Relaxed structures from a DFT study of the gas-phase ligand exchange RhCl(PF3)2 + SiH3N(CH3)2 → Rh(N(CH3)2)(PF3)2 + SiH3Cl

They can include metastable forms and fragments. Learned potentials proposed many of the starting structures.

A free molecule (2 C, 6 F, 6 H, 1 N, 2 P and 1 Rh atoms, singlet), relaxed in ωB97X-D3(BJ):
18
pbc="F F F"
Rh -0.432 -0.264 0.602
C 2.16 -0.808 -0.697
H 2.19 -0.446 -1.744
H 3.204 -0.88 -0.338
H 1.728 -1.819 -0.686
N 1.396 0.087 0.157
C 1.928 1.439 0.106
H 1.322 2.118 0.723
H 2.963 1.457 0.495
H 1.953 1.828 -0.931
F -3.11 -1.988 1.214
P -2.17 -0.858 1.748
F -1.96 -1.426 3.194
F -3.271 0.197 2.093
F -2.819 1.234 -0.871
P -1.651 0.207 -1.025
F -2.455 -0.917 -1.754
F -0.976 0.839 -2.287

The reactants' complex (2 C, 1 Cl, 6 F, 9 H, 1 N, 2 P, 1 Rh and 1 Si atoms, singlet), relaxed in ωB97X-D3(BJ):
23
pbc="F F F"
Rh -0.998 0 0.435
Cl -0.376 0.421 2.656
F -1.288 -1.441 -2.434
P -1.69 -0.201 -1.562
F -1.255 0.909 -2.586
F -3.21 -0.197 -1.903
F -3.049 -1.248 2.482
P -2.923 -0.191 1.352
F -3.509 1.045 2.086
F -4.198 -0.593 0.547
C 1.509 -0.32 -1.423
H 1.221 -1.372 -1.546
H 2.598 -0.235 -1.577
H 1.008 0.282 -2.193
N 1.128 0.159 -0.074
C 1.525 1.58 0.069
H 2.615 1.696 -0.072
H 1.006 2.183 -0.691
H 1.245 1.941 1.065
Si 1.953 -0.885 1.152
H 2.414 -0.106 2.312
H 3.167 -1.375 0.437
H 1.107 -2.05 1.469
